Relaxed crystal structures

NdP (Fm-3m), relaxed in r2SCAN:
{"group": "Fm-3m", "cell": {"a": 5.908}, "sites": [["Nd", "4a", 0, 0, 0], ["P", "4b", 0.5, 0.5, 0.5]]}

BeB2P3 (Imm2), relaxed in r2SCAN:
{"group": "Imm2", "cell": {"a": 3.161, "b": 9.931, "c": 4.849}, "sites": [["Be", "2a", 0, 0, 0], ["B", "4d", 0, 0.3294, 0.9811], ["P", "2b", 0, 0.5, 0.1856], ["P", "4d", 0, 0.1764, 0.2434]]}

ZnSi2P3 (Imm2), relaxed in r2SCAN:
{"group": "Imm2", "cell": {"a": 4.089, "b": 11.061, "c": 4.955}, "sites": [["Zn", "2a", 0, 0, 0], ["Si", "4d", 0, 0.3309, 0.0027], ["P", "2b", 0, 0.5, 0.2576], ["P", "4d", 0, 0.1722, 0.29]]}

ZnSi3P2 (Imm2), relaxed in r2SCAN:
{"group": "Imm2", "cell": {"a": 3.776, "b": 11.396, "c": 5.369}, "sites": [["Zn", "2a", 0, 0, 0], ["Si", "4d", 0, 0.333, 0.0002], ["Si", "2b", 0, 0.5, 0.2416], ["P", "4d", 0, 0.1725, 0.2527]]}

TiNbP4 (Cm), relaxed in r2SCAN:
{"group": "Cm", "cell": {"a": 8.787, "b": 3.233, "c": 7.636, "beta": 119.4}, "sites": [["Nb", "2a", 0.163, 0, 0.206], ["Ti", "2a", 0.8441, 0, 0.8011], ["P", "2a", 0.3972, 0, 0.0911], ["P", "2a", 0.6112, 0, 0.9154], ["P", "2a", 0.1407, 0, 0.5313], ["P", "2a", 0.8727, 0, 0.4816]]}

Si2P3 (Imm2), relaxed in r2SCAN:
{"group": "Imm2", "cell": {"a": 3.438, "b": 10.875, "c": 5.359}, "sites": [["Si", "4d", 0, 0.3336, 0], ["P", "2b", 0, 0.5, 0.2493], ["P", "4d", 0, 0.1588, 0.2336]]}
